Relaxed point defects in Y2Ge2O7 (P43212)

Each is one defect in a periodic cell, named by the atoms that it adds and removes. Nearby atoms may have rearranged, and its site needn't be the most stable one. Unless it was free, the lattice is the bulk crystal's, which may come from another functional.

One interstitial Ge atom (Ge17O56Y16, charge +2), loosely relaxed in r2SCAN:
89
Lattice="6.8142 6.8142 0 -6.8142 6.8142 0 0 0 12.4101" pbc="T T T"
O 1.404 8.201 0.013
Ge 2.011 2.021 0.153
O -2.119 8.057 0.536
O 4.372 8.043 0.569
O -1.058 3.893 0.901
O -1.076 10.668 0.877
Y 4.37 5.943 1.439
Y -2.382 5.979 1.425
Ge -2.313 2.728 1.464
O -3.586 3.931 1.546
Ge -2.289 9.527 1.505
O 3.215 3.924 1.612
O -0.19 6.313 1.589
Ge 1.054 7.549 1.634
Y 1.048 11.039 1.662
O -0.285 12.955 1.678
Y 0.986 4.43 1.782
O 1.08 2.193 2.282
O -4.508 6.34 2.312
O 2.304 6.408 2.258
Ge -6.017 7.281 2.364
O 0.952 9.005 2.59
O -1.916 2.064 3.087
O -2.119 8.766 3.107
O -2.108 5.806 3.637
O 4.659 5.786 3.715
O 0.461 4.519 4.015
O 0.544 11.379 4.075
O -6.35 7.166 4.212
Y -4.115 5.741 4.578
Ge -0.662 5.801 4.615
Y 2.582 5.829 4.566
Ge -0.66 12.575 4.609
O 2.886 3.632 4.694
O 0.555 7.046 4.682
Ge 4.16 9.137 4.697
Ge -2.727 9.169 4.732
O 2.956 10.407 4.669
Y 0.904 9.236 4.817
Y 0.904 2.511 4.858
O -3.87 7.908 5.339
O 3.016 7.905 5.311
O -1.181 2.375 5.648
O -1.233 9.307 5.632
O -1.404 5.459 6.201
O 5.736 5.757 6.294
O -4.455 5.593 6.759
O 2.469 5.556 6.778
O 1.091 2.966 7.079
O 1.096 9.777 7.097
Y 2.425 7.681 7.611
Ge 2.371 4.073 7.696
O 0.242 7.31 7.744
Y -4.342 7.66 7.673
O -3.191 9.665 7.734
O 3.606 9.733 7.735
Ge 2.328 10.925 7.707
Ge -1.017 6.105 7.828
Y -1.06 2.587 7.86
Y -0.992 9.316 7.864
Ge 5.822 6.146 8.054
O 0.324 0.538 8.194
O -2.278 7.228 8.442
O 4.5 7.292 8.379
O -1.02 11.344 8.712
O -0.993 4.638 8.768
O 1.98 4.707 9.332
O -4.764 4.823 9.324
O 2.185 7.783 9.833
O -4.594 7.882 9.972
O -0.587 2.276 10.061
O -0.404 9.041 10.187
Ge 0.5 0.88 10.353
O 6.083 6.429 10.417
Y -2.41 7.769 10.717
Y 4.207 7.823 10.75
Ge 0.739 7.811 10.809
O -2.809 9.985 10.838
O -2.891 3.203 10.926
Ge 2.764 4.403 10.887
Ge -4.077 4.487 10.945
O -0.393 6.477 10.898
Y -0.852 4.309 10.984
Y -0.806 11.127 10.982
O -2.948 5.743 11.545
O 3.701 5.725 11.595
O 1.34 3.923 11.9
O 1.251 11.233 11.868
O 0.557 1.084 12.177

One interstitial Ge atom (Ge17O56Y16, charge +3, atomic moments summing to 0.9 μB), loosely relaxed in r2SCAN:
89
Lattice="6.8142 6.8142 0 -6.8142 6.8142 0 0 0 12.4101" pbc="T T T"
O 1.407 8.236 0.019
Ge 2.186 2.26 0.307
O 4.433 8.047 0.587
O -2.852 8.139 0.663
O -1.05 10.476 0.847
O -1.067 3.893 0.918
Y -2.481 5.909 1.419
Y 4.317 5.962 1.39
Ge -2.301 2.718 1.51
O -3.591 3.894 1.541
O -0.307 6.437 1.538
O 3.163 3.874 1.564
Ge 1.031 7.576 1.627
Y 1.051 10.993 1.638
O -0.341 12.872 1.583
Ge -2.281 9.546 1.663
Y 0.884 4.521 1.802
Ge -5.999 7.261 2.036
O 1.244 2.19 2.098
O -4.558 6.24 2.25
O 2.242 6.382 2.219
O 0.99 9.002 2.618
O -1.874 2.122 3.14
O -1.989 8.813 3.218
O -2.141 5.825 3.631
O 4.617 5.78 3.632
O 0.412 4.503 4.003
O -6.375 7.212 3.974
O 0.515 11.381 4.043
Y -4.175 5.746 4.54
Ge -0.661 12.644 4.462
Ge -0.696 5.805 4.62
Y 2.571 5.834 4.575
O 2.868 3.62 4.657
O 0.542 7.035 4.666
O 2.947 10.415 4.698
Y 0.867 2.471 4.828
Ge -2.741 9.171 4.822
Y 0.875 9.241 4.834
Ge 4.158 9.152 4.751
O -3.909 7.901 5.335
O 3.007 7.902 5.314
O -1.18 2.337 5.706
O -1.241 9.283 5.705
O -1.412 5.458 6.212
O 5.729 5.856 6.166
O -4.474 5.589 6.733
O 2.494 5.547 6.773
O 1.094 2.942 7.06
O 1.109 9.769 7.113
Y 2.44 7.676 7.623
Ge 2.371 4.054 7.674
Y -4.353 7.633 7.68
O -3.183 9.655 7.718
O 3.637 9.722 7.719
Ge 2.359 10.92 7.681
Ge -1.005 6.1 7.831
O 0.251 7.309 7.764
Y -1.018 2.564 7.926
Ge 5.83 6.163 7.918
Y -0.973 9.331 7.905
O 0.322 0.514 8.236
O 4.532 7.283 8.414
O -2.273 7.216 8.457
O -1.004 11.419 8.706
O -0.967 4.635 8.783
O 1.956 4.691 9.306
O -4.722 4.837 9.294
O 2.197 7.758 9.851
O -4.556 7.85 9.963
O -0.461 2.254 10.226
O -0.416 9.051 10.2
Ge 0.601 0.839 10.504
O 6.15 6.474 10.711
Y -2.419 7.746 10.674
Y 4.248 7.818 10.747
Ge 0.747 7.831 10.813
O -2.848 9.966 10.841
O -2.862 3.192 10.877
Ge 2.752 4.423 10.85
Ge -4.068 4.463 10.912
Y -0.856 4.343 10.992
O -0.425 6.529 10.952
Y -0.822 11.146 10.978
O -2.929 5.717 11.532
O 3.743 5.705 11.56
O 1.261 11.188 11.836
O 1.324 4.091 11.93
O -5.746 7.683 12.368

O in place of one Y atom (Ge16O57Y15, charge +1, atomic moments summing to 1.7 μB), loosely relaxed in r2SCAN:
88
Lattice="6.8142 6.8142 0 -6.8142 6.8142 0 0 0 12.4101" pbc="T T T"
O 1.303 8.291 0.023
O 1.185 1.5 0.132
O -2.502 8.03 0.511
O 4.405 8.026 0.515
O -1.098 3.825 0.916
O -1.132 10.614 0.876
Ge -2.39 2.699 1.433
Y 4.335 5.937 1.391
Y -2.406 5.953 1.391
Ge -2.404 9.501 1.447
O -3.641 3.923 1.499
O -0.229 6.282 1.509
O 3.122 3.87 1.593
Ge -5.839 7.349 1.589
Ge 1.009 7.516 1.602
Y 0.991 10.988 1.646
O -0.278 12.973 1.59
Y 0.955 4.274 1.733
O -4.503 6.383 2.21
O 2.278 6.397 2.194
O 0.948 8.968 2.592
O 0.672 1.98 2.711
O 4.626 8.728 3.033
O -2.063 8.757 3.045
O -2.12 5.719 3.611
O 4.564 5.748 3.662
O 0.567 4.565 3.951
O 0.512 11.464 4.035
O 0.453 1.718 4.137
O -6.258 7.136 4.349
Y -4.139 5.813 4.524
Y 2.409 5.867 4.521
O 3.161 3.707 4.6
Ge -0.655 5.693 4.586
Ge 4.015 9.132 4.636
O 2.883 10.456 4.631
Ge -0.757 12.577 4.555
O 0.426 7.079 4.667
Ge -2.6 9.06 4.704
Y 0.873 9.244 4.813
O 2.858 7.931 5.283
O -3.616 7.823 5.386
O -1.167 9.399 5.628
O -1.38 2.218 5.683
O -1.342 5.371 6.21
O 5.537 5.598 6.208
O -4.435 5.617 6.718
O 2.466 5.596 6.717
O 1.15 9.785 7.097
O 1.166 3.011 7.286
Y 2.426 7.667 7.637
Y -4.412 7.793 7.586
O 3.71 9.744 7.63
Ge 2.402 10.943 7.645
Ge 2.425 4.157 7.726
O 0.229 7.35 7.74
O -3.107 9.768 7.723
O 0.258 0.581 7.828
Ge -1.048 6.146 7.808
Y -0.881 2.623 7.868
Ge 5.815 6.193 7.873
Y -0.956 9.399 7.884
O -2.307 7.284 8.39
O 4.517 7.279 8.439
O -0.976 4.696 8.791
O -0.939 11.501 8.756
O -4.713 4.745 9.287
O 2.179 4.935 9.315
O -4.636 7.833 9.921
O 2.179 7.878 9.859
O -0.43 2.351 10.195
O -0.435 9.16 10.175
Y -2.523 7.833 10.691
Y 4.285 7.84 10.705
Ge 0.685 1.104 10.819
O -0.498 6.633 10.842
Ge 0.696 7.912 10.789
O -2.861 3.196 10.918
Ge -4.071 4.462 10.923
Ge 2.733 4.48 10.945
O 6.317 6.628 10.871
O -2.876 10.022 10.896
Y -0.842 4.448 11
Y -0.851 11.253 10.984
O -2.946 5.729 11.513
O 3.863 5.734 11.558
O 1.251 4.413 11.878
O 1.253 11.261 11.859

O in place of one Y atom (Ge16O57Y15, charge -1), loosely relaxed in r2SCAN:
88
Lattice="6.8142 6.8142 0 -6.8142 6.8142 0 0 0 12.4101" pbc="T T T"
O 1.274 1.425 0.029
O 1.308 8.256 0.026
O -2.483 8.045 0.521
O 4.416 8.044 0.505
O -1.095 3.831 0.907
O -1.121 10.619 0.892
Y -2.399 5.951 1.389
Y 4.351 5.959 1.406
Ge -2.388 2.707 1.452
O -3.646 3.928 1.462
O -0.231 6.288 1.517
Ge -5.791 7.353 1.53
Ge -2.392 9.505 1.491
O -0.253 12.996 1.513
O 3.143 3.897 1.564
Ge 1.017 7.508 1.625
Y 0.996 11.011 1.677
Y 0.966 4.266 1.757
O -4.497 6.342 2.181
O 2.282 6.383 2.192
O 0.836 1.992 2.603
O 0.946 8.977 2.583
O 4.603 8.785 3.049
O -2.085 8.774 3.084
O -2.127 5.715 3.593
O 4.628 5.952 3.624
O 0.521 4.558 3.911
O 0.446 1.714 4.049
O 0.505 11.469 4.019
O -6.187 7.15 4.317
Y 2.484 5.75 4.55
Y -4.115 5.807 4.548
Ge -0.719 12.66 4.523
Ge -0.658 5.706 4.565
O 3.117 3.741 4.744
O 0.444 7.061 4.654
Ge 4.063 9.102 4.72
Ge -2.689 9.174 4.741
O 2.909 10.441 4.683
Y 0.873 9.224 4.811
O 2.822 7.918 5.293
O -3.549 7.778 5.403
O -1.168 9.333 5.638
O -1.363 2.106 5.719
O -1.344 5.369 6.195
O 5.591 5.596 6.182
O -4.447 5.608 6.748
O 2.461 5.624 6.773
O 1.123 9.8 7.105
O 1.152 3.009 7.323
Y -4.423 7.819 7.53
Y 2.421 7.701 7.621
Ge 2.415 4.155 7.727
Ge 2.371 10.946 7.699
Y -0.943 2.611 7.757
Ge -1.059 6.145 7.793
O 0.223 7.344 7.753
O 3.638 9.742 7.788
O -3.114 9.77 7.778
O 0.256 0.569 7.872
Ge 5.809 6.185 7.855
Y -0.974 9.384 7.856
O -2.318 7.279 8.385
O 4.499 7.253 8.431
O -0.966 11.489 8.746
O -1 4.694 8.775
O 2.155 4.907 9.337
O 2.026 11.589 9.331
O -4.626 7.84 9.864
O 2.167 7.851 9.871
O -0.454 2.341 10.188
O -0.442 9.151 10.186
Ge 0.683 1.085 10.742
Y -2.541 7.843 10.686
Y 4.286 7.852 10.683
O -0.518 6.62 10.848
O 6.31 6.614 10.822
Ge 0.684 7.893 10.795
O -2.881 3.206 10.935
Ge -4.094 4.468 10.94
O -2.878 10.025 10.92
Y -0.847 4.427 10.976
Ge 2.729 4.483 10.96
Y -0.858 11.247 10.984
O -2.968 5.743 11.51
O 3.864 5.745 11.551
O 1.241 4.409 11.886
O 1.233 11.246 11.877

O in place of one Y atom (Ge16O57Y15, charge -3), loosely relaxed in r2SCAN:
88
Lattice="6.8142 6.8142 0 -6.8142 6.8142 0 0 0 12.4101" pbc="T T T"
O 4.416 8.079 0.446
O -2.42 8.082 0.532
O -1.128 3.905 0.858
O -1.097 10.662 0.888
Ge -2.383 2.744 1.383
O -3.654 3.956 1.392
Y -2.418 5.983 1.401
Y 4.404 6.028 1.407
Ge -5.755 7.449 1.382
O 3.191 3.979 1.523
O -0.245 6.312 1.514
Ge -2.376 9.558 1.484
O -0.226 13.062 1.522
Ge 1.023 7.509 1.582
Y 0.994 11.094 1.684
Y 0.972 4.2 1.763
O 0.878 2.124 2.204
O -4.531 6.37 2.211
O 2.311 6.439 2.188
O 0.935 8.998 2.512
O 4.549 8.782 2.975
O -2.073 8.84 3.084
O -2.172 5.743 3.611
O 4.599 5.924 3.65
O 0.518 4.61 3.903
O 0.381 11.376 3.949
Ge -0.674 5.734 4.548
Y 2.461 5.78 4.509
Y -4.242 5.869 4.516
O 2.781 10.488 4.494
O 0.457 7.087 4.618
Ge 4.024 9.232 4.615
Ge -0.827 12.466 4.648
O 3.11 3.765 4.737
Ge -2.716 9.186 4.736
Y 0.846 9.222 4.75
O -6.493 7.046 4.922
O 2.897 7.969 5.275
O -3.592 7.788 5.361
O -1.429 2.663 5.608
O -1.181 9.278 5.623
O -1.347 5.508 6.185
O -1.352 12.066 6.288
O 0.255 0.511 6.373
O -4.38 5.569 6.749
O 2.386 5.63 6.743
O 1.15 9.815 7.074
O 1.134 3.013 7.378
Y -4.461 7.809 7.512
Y 2.44 7.707 7.582
Y -0.953 2.581 7.676
Ge 2.41 4.161 7.706
O -3.109 9.795 7.687
Ge 2.396 10.936 7.729
Ge -1.045 6.182 7.805
Ge 5.969 6.189 7.773
O 0.244 7.383 7.786
Y -0.976 9.441 7.839
O 3.634 9.71 7.885
O 4.616 7.295 8.237
O -2.309 7.311 8.378
O 0.401 0.418 8.567
O -0.997 4.681 8.723
O -0.876 11.514 8.759
O -4.741 4.808 9.349
O 2.219 4.927 9.32
O 2.195 7.849 9.817
O -4.515 8.108 9.75
O -0.475 2.317 10.195
O -0.423 9.148 10.165
Ge 0.692 0.948 10.452
Y 4.32 7.847 10.642
Y -2.579 7.865 10.702
Ge 0.697 7.871 10.731
O -0.503 6.597 10.776
O -2.876 3.201 10.938
Y -0.84 4.398 10.946
O 6.221 6.605 10.923
O -2.828 10.06 10.926
Ge -4.08 4.466 10.971
Ge 2.737 4.477 10.961
Y -0.852 11.263 10.975
O -2.946 5.745 11.501
O 3.816 5.772 11.56
O 1.238 4.336 11.857
O 1.229 11.205 11.864
O -5.269 7.757 12.107
O 1.347 8.181 12.368

O in place of one Y atom (Ge16O57Y15, charge -5), loosely relaxed in r2SCAN:
88
Lattice="6.8142 6.8142 0 -6.8142 6.8142 0 0 0 12.4101" pbc="T T T"
O 1.332 8.123 -0.001
O -2.481 8.177 0.531
O 4.372 8.095 0.599
O 2.915 3.779 0.724
O -1.177 3.952 0.875
O -1.172 10.644 0.909
Ge -5.746 7.494 1.411
O -0.223 13.104 1.383
Ge -2.42 2.809 1.477
O -3.724 3.989 1.46
Y -2.432 6.137 1.474
Y 4.434 5.924 1.56
O -0.248 6.36 1.605
Ge -2.578 9.685 1.613
Y 0.947 4.261 1.746
Ge 1.053 7.515 1.669
Y 0.917 11.136 1.733
O 0.876 2.173 2.22
O -4.561 6.385 2.213
O 2.336 6.416 2.238
O 0.953 9.029 2.559
O 3.946 4.185 2.938
O -2.409 8.484 3.02
O -2.085 2.281 3.119
O -2.106 5.517 3.593
O 4.891 6.468 3.794
O 0.705 4.709 3.951
O 0.455 11.503 4.006
Y 2.861 5.394 4.582
Y -4.139 5.722 4.59
Ge -0.628 5.699 4.554
O 0.125 7.248 4.655
Ge -2.722 9.034 4.719
Ge 4.007 8.959 4.732
Ge -0.486 12.916 4.74
Y 0.813 9.257 4.8
O 2.861 10.332 4.796
O -5.897 7.066 5.13
O 2.849 3.323 5.213
O 2.745 7.766 5.256
O -3.191 7.501 5.502
O -1.23 9.49 5.592
O -1.471 1.968 5.805
O -1.229 5.197 6.197
O 5.439 5.553 6.217
O -4.367 5.484 6.861
O 2.462 5.502 6.85
O 1.051 9.721 7.137
Y -4.573 7.792 7.289
O 1.029 2.995 7.497
Y 2.336 7.594 7.599
Y -1.046 2.552 7.799
Ge -1.171 6.077 7.761
O 0.151 7.247 7.764
Y -1.089 9.29 7.833
Ge 2.302 10.836 7.787
Ge 2.359 4.075 7.893
Ge 5.682 6.102 7.894
O 3.543 9.609 7.897
O -3.208 9.651 7.855
O 0.136 0.491 8.015
O -2.388 7.243 8.339
O 4.382 7.165 8.499
O -1.026 11.387 8.742
O -1.179 4.649 8.792
O 1.903 11.442 9.419
O 2.131 4.801 9.507
O -4.675 7.752 9.613
O 2.079 7.771 9.863
O -0.527 2.279 10.218
O -0.468 9.113 10.173
Ge 0.639 0.941 10.512
O 6.206 6.535 10.714
Y -2.717 7.846 10.726
O -2.894 10.011 10.744
Ge 0.597 7.823 10.803
Y 4.187 7.777 10.769
O -0.682 6.624 10.856
O -2.964 3.152 10.985
Ge -4.175 4.415 11.032
Y -0.955 4.418 10.989
Y -0.944 11.18 11.01
Ge 2.69 4.383 11.241
O -3.062 5.717 11.546
O 3.855 5.728 11.624
O 1.033 4.597 11.855
O 1.138 11.165 11.922
O -5.305 7.848 12.107

O in place of one Y atom (Ge16O57Y15, charge -2, atomic moments summing to 0.9 μB), loosely relaxed in r2SCAN:
88
Lattice="6.8142 6.8142 0 -6.8142 6.8142 0 0 0 12.4101" pbc="T T T"
O -2.447 8.056 0.53
O 4.436 8.07 0.497
O -1.133 3.904 0.88
O -1.09 10.618 0.897
Y -2.397 5.961 1.383
Y 4.398 6.003 1.446
Ge -5.744 7.421 1.362
O -0.215 13.019 1.428
Ge -2.356 2.727 1.453
O -3.641 3.924 1.47
O -0.226 6.298 1.543
Ge -2.38 9.527 1.486
O 3.199 3.959 1.556
Ge 1.035 7.499 1.619
Y 1.013 11.062 1.665
Y 0.976 4.184 1.805
O 0.836 2.1 2.162
O -4.518 6.352 2.184
O 2.322 6.43 2.238
O 0.954 8.987 2.553
O 4.617 8.777 3.043
O -2.045 8.802 3.076
O -2.104 5.702 3.587
O 4.647 5.938 3.684
O 0.552 4.589 3.964
O 0.466 11.404 3.969
Y -4.111 5.832 4.482
Ge -0.649 5.715 4.585
Y 2.481 5.768 4.553
O -6.259 7.077 4.573
O 2.85 10.462 4.611
Ge -0.74 12.517 4.613
O 3.123 3.753 4.717
O 0.454 7.08 4.698
Ge -2.669 9.198 4.717
Ge 4.064 9.179 4.689
Y 0.876 9.225 4.776
O -3.494 7.773 5.348
O 2.9 7.943 5.309
O -1.154 9.387 5.622
O 0.462 0.942 5.748
O -1.357 2.52 5.67
O -1.396 5.459 6.197
O -1.19 12.358 6.296
O -4.51 5.628 6.7
O 2.42 5.637 6.783
O 1.097 9.816 7.096
O 1.099 3.039 7.406
Y -4.444 7.864 7.43
Y 2.389 7.729 7.615
O -3.132 9.803 7.67
Ge 2.334 10.982 7.675
Y -1.001 2.634 7.788
Ge 2.389 4.175 7.752
Ge -1.085 6.17 7.809
O 0.21 7.357 7.787
O 3.597 9.774 7.781
Y -1.003 9.387 7.86
Ge 5.799 6.167 7.971
O 0.275 0.515 8.222
O -2.341 7.318 8.361
O 4.482 7.298 8.384
O -1.032 4.703 8.771
O -1.031 11.446 8.804
O -4.788 4.826 9.311
O 2.201 4.925 9.367
O -4.574 7.985 9.665
O 2.148 7.857 9.852
O -0.473 2.318 10.196
O -0.464 9.14 10.192
Ge 0.684 0.966 10.46
O 6.234 6.569 10.711
Y -2.636 7.832 10.709
Y 4.265 7.835 10.702
O -0.541 6.601 10.831
Ge 0.659 7.875 10.783
O -2.885 3.195 10.877
Ge -4.097 4.453 10.915
Y -0.846 4.404 10.991
Ge 2.723 4.473 11.007
O -2.879 10.023 10.951
Y -0.873 11.221 11.036
O -2.967 5.715 11.497
O 3.838 5.748 11.604
O 1.236 11.171 11.847
O 1.228 4.346 11.901
O -5.271 7.751 12.08
O 1.352 8.181 12.405

O in place of one Y atom (Ge16O57Y15, charge -4, atomic moments summing to 0.9 μB), loosely relaxed in r2SCAN:
88
Lattice="6.8142 6.8142 0 -6.8142 6.8142 0 0 0 12.4101" pbc="T T T"
O 1.292 8.156 0.014
O 2.85 3.549 0.57
O -2.444 8.091 0.558
O 4.415 8.075 0.559
O -1.181 3.931 0.908
O -1.271 10.706 1.029
Ge -5.74 7.455 1.399
O -0.216 13.064 1.403
Ge -2.408 2.763 1.482
O -3.716 3.941 1.507
Y -2.415 6.029 1.465
Y 4.442 6.026 1.589
O -0.239 6.307 1.615
Ge -2.618 9.604 1.551
Y 1.009 4.207 1.742
Ge 1.004 7.523 1.66
Y 0.916 11.101 1.762
O 0.787 2.129 2.178
O -4.541 6.375 2.224
O 2.333 6.494 2.235
O 0.892 9.012 2.585
O 3.309 4.113 2.67
O -2.195 8.651 3.055
O 4.597 8.851 3.082
O -2.121 5.644 3.639
O 4.805 6.161 3.81
O 0.594 4.565 3.94
O 0.43 11.402 4.026
Y 2.568 5.687 4.537
Ge -0.62 5.675 4.571
Y -4.206 5.783 4.578
O 0.46 7.057 4.679
Ge -2.617 9.066 4.748
O 2.883 10.407 4.747
Ge 4.056 9.075 4.757
Y 0.888 9.22 4.823
Ge -0.545 12.77 4.771
O 3.212 3.663 4.928
O -6.013 7.021 5.063
O 2.831 7.873 5.331
O -3.377 7.648 5.44
O -1.122 9.271 5.663
O -1.388 2.124 5.776
O -1.274 5.306 6.216
O -1.297 12.265 6.318
O 2.38 5.558 6.804
O -4.369 5.519 6.857
O 1.076 9.75 7.165
O 1.058 3.004 7.431
Y -4.558 7.789 7.359
Y 2.344 7.627 7.646
O -3.186 9.72 7.646
Y -1.021 2.574 7.818
Ge 2.365 4.116 7.826
Ge -1.149 6.119 7.808
O 0.162 7.293 7.838
Ge 2.324 10.874 7.799
Y -1.064 9.339 7.908
O 3.571 9.649 7.906
Ge 5.718 6.104 7.954
O 0.157 0.512 8.074
O -2.391 7.281 8.358
O 4.4 7.182 8.488
O -1.137 4.668 8.804
O -1.014 11.405 8.828
O 2.188 4.837 9.445
O 1.936 11.498 9.428
O -4.659 7.831 9.632
O 2.089 7.764 9.896
O -0.511 2.291 10.235
O -0.458 9.127 10.213
Ge 0.644 0.942 10.513
O 6.206 6.54 10.722
O -2.875 10.002 10.672
Y -2.723 7.821 10.759
Ge 0.592 7.818 10.812
Y 4.194 7.762 10.762
O -0.691 6.622 10.86
O -2.972 3.131 10.995
Ge -4.184 4.392 11.045
Y -0.959 4.413 11.009
Y -0.95 11.192 11.06
Ge 2.695 4.375 11.17
O -3.058 5.683 11.564
O 3.848 5.696 11.66
O 1.053 4.623 11.818
O 1.132 11.137 11.948
O -5.267 7.753 12.098

O in place of one Ge atom (Ge15O57Y16, charge +2), loosely relaxed in r2SCAN:
88
Lattice="6.8142 6.8142 0 -6.8142 6.8142 0 0 0 12.4101" pbc="T T T"
O -4.36 8.062 0.226
O 4.427 8.065 0.425
O -2.961 8.07 0.75
O -1.07 3.844 0.913
O -1.092 10.578 0.902
O -0.075 13.209 1.21
Ge -2.334 2.678 1.426
Y 4.455 6.098 1.442
O -3.61 3.874 1.484
Y -2.408 5.821 1.513
O -0.282 6.366 1.511
O 3.186 4.097 1.586
Ge -5.559 7.46 1.635
Ge 1.028 7.536 1.607
Ge -2.433 9.676 1.628
Y 0.995 4.355 1.717
Y 1.035 11.033 1.7
O 2.294 6.428 2.208
O -4.487 6.234 2.335
O 1.04 2.172 2.447
O 0.947 8.981 2.581
O 4.688 8.704 3.013
O -2.055 8.835 3.125
O 4.682 5.819 3.616
O -2.15 5.804 3.716
O 0.43 4.508 3.986
O 0.41 11.297 3.979
Y 2.569 5.805 4.531
O 2.879 3.608 4.641
Y -4.263 5.764 4.587
O -6.293 7.029 4.551
Ge 4.063 9.134 4.643
O 2.856 10.401 4.584
Ge -0.683 12.568 4.605
Y 0.851 2.394 4.745
Ge -0.682 5.747 4.677
O 0.53 7.01 4.731
Ge -2.739 9.155 4.771
Y 0.829 9.206 4.798
O -3.874 7.896 5.35
O 2.977 7.891 5.328
O -1.258 2.478 5.545
O -1.264 9.201 5.696
O -1.377 12.215 6.209
O -1.389 5.42 6.291
O -4.466 5.557 6.781
O 2.401 5.562 6.762
O 1.077 2.994 7.045
O 1.059 9.778 7.112
O 0.134 0.587 7.573
Y -4.518 7.669 7.582
Y 2.33 7.658 7.61
Ge 2.337 4.088 7.705
O 3.589 9.688 7.742
Ge 2.324 10.895 7.726
Y -1.052 2.596 7.75
Ge 5.731 6.161 7.807
O -3.242 9.65 7.802
Ge -1.129 6.126 7.915
O 0.109 7.363 7.889
Y -1.037 9.42 7.913
O 4.451 7.269 8.382
O -2.471 7.17 8.546
O -0.976 4.629 8.828
O -1.019 11.528 8.809
O -4.757 4.78 9.347
O 2.064 4.752 9.345
O 2.124 7.805 9.856
O -5.062 7.92 9.866
O -0.4 2.237 10.131
O -0.463 9.174 10.198
O 6.509 6.784 10.376
O 0.513 1.125 10.616
Y 4.221 7.839 10.634
Y -2.695 7.781 10.73
Ge 0.642 7.898 10.792
O -2.788 3.212 10.851
O -0.626 6.679 10.915
Ge -4.057 4.431 10.951
Y -0.794 4.478 11.027
Ge 2.783 4.459 10.951
O -2.866 9.96 10.976
Y -0.786 11.226 11.005
O 3.995 5.709 11.476
O -2.97 5.714 11.589
O 1.298 4.436 11.9
O 1.267 11.158 11.876
O 1.345 8.22 12.403

O in place of one Ge atom (Ge15O57Y16, charge -2), loosely relaxed in r2SCAN:
88
Lattice="6.8142 6.8142 0 -6.8142 6.8142 0 0 0 12.4101" pbc="T T T"
O -5.36 7.316 0.029
O -2.512 8.074 0.563
O 4.235 8.071 0.571
O -1.11 3.857 0.874
O -1.097 10.672 0.865
Y 4.448 5.991 1.299
Ge -2.41 2.757 1.43
Y -2.408 5.976 1.382
O -3.649 3.987 1.544
O 3.181 3.972 1.493
Ge -2.379 9.566 1.462
Y 0.996 4.297 1.627
O -0.226 6.31 1.578
Ge 1.056 7.51 1.598
Y 0.991 11.057 1.71
Ge -5.752 7.394 1.806
O -0.252 13.063 1.965
O 2.315 6.365 2.149
O -4.443 6.334 2.363
O 1.028 2.189 2.473
O 1.038 8.979 2.561
O -2.038 2.107 3.06
O -2.003 8.948 3.095
O -2.139 5.823 3.613
O 4.607 5.82 3.583
O 0.473 4.496 3.946
O 0.457 11.289 4.008
Ge -0.673 12.611 4.434
Ge -0.648 5.775 4.523
Y 2.579 5.819 4.478
O -6.252 7.049 4.53
O 0.564 7.04 4.543
Y -4.2 5.815 4.599
O 2.902 3.642 4.658
Ge -2.687 9.201 4.731
Ge 4.122 9.193 4.692
O 2.901 10.449 4.688
Y 0.895 2.406 4.792
Y 0.892 9.216 4.802
O -3.814 7.931 5.276
O 3.002 7.919 5.29
O -1.21 2.441 5.606
O -1.193 9.214 5.645
O -1.331 5.506 6.14
O 5.458 5.47 6.078
O 2.42 5.603 6.696
O -4.321 5.583 6.818
O 1.13 3.011 7.038
O 1.132 9.815 7.082
O 0.225 0.539 7.554
Ge 2.396 4.121 7.632
Y 2.458 7.673 7.621
O -3.101 9.794 7.602
Ge 5.799 6.138 7.695
O 0.29 7.368 7.674
Y -4.4 7.725 7.743
Ge 2.4 10.91 7.73
Ge -0.989 6.167 7.768
O 3.652 9.682 7.759
Y -0.946 2.537 7.904
Y -0.963 9.375 7.884
O -2.209 7.325 8.341
O 4.508 7.166 8.378
O -0.96 4.688 8.685
O -0.879 11.529 8.726
O 2.078 4.767 9.26
O 2.036 11.54 9.357
O -4.456 7.988 9.737
O 2.164 7.828 9.828
O -0.875 2.33 9.998
O -0.407 9.141 10.148
Y -2.655 7.817 10.668
Ge 0.667 7.834 10.747
Y 4.291 7.905 10.696
O -0.492 6.533 10.776
Y -0.897 4.27 10.906
Ge 2.716 4.404 10.885
O -2.799 10.041 10.892
Y -0.845 11.232 10.949
Ge -4.147 4.504 11.01
O -3.024 3.188 11.139
O -2.958 5.727 11.528
O 3.784 5.727 11.457
O 6.089 6.616 11.573
O 0.254 0.891 11.697
O 1.231 4.247 11.815
O 1.17 11.221 11.906
O 1.261 8.218 12.393
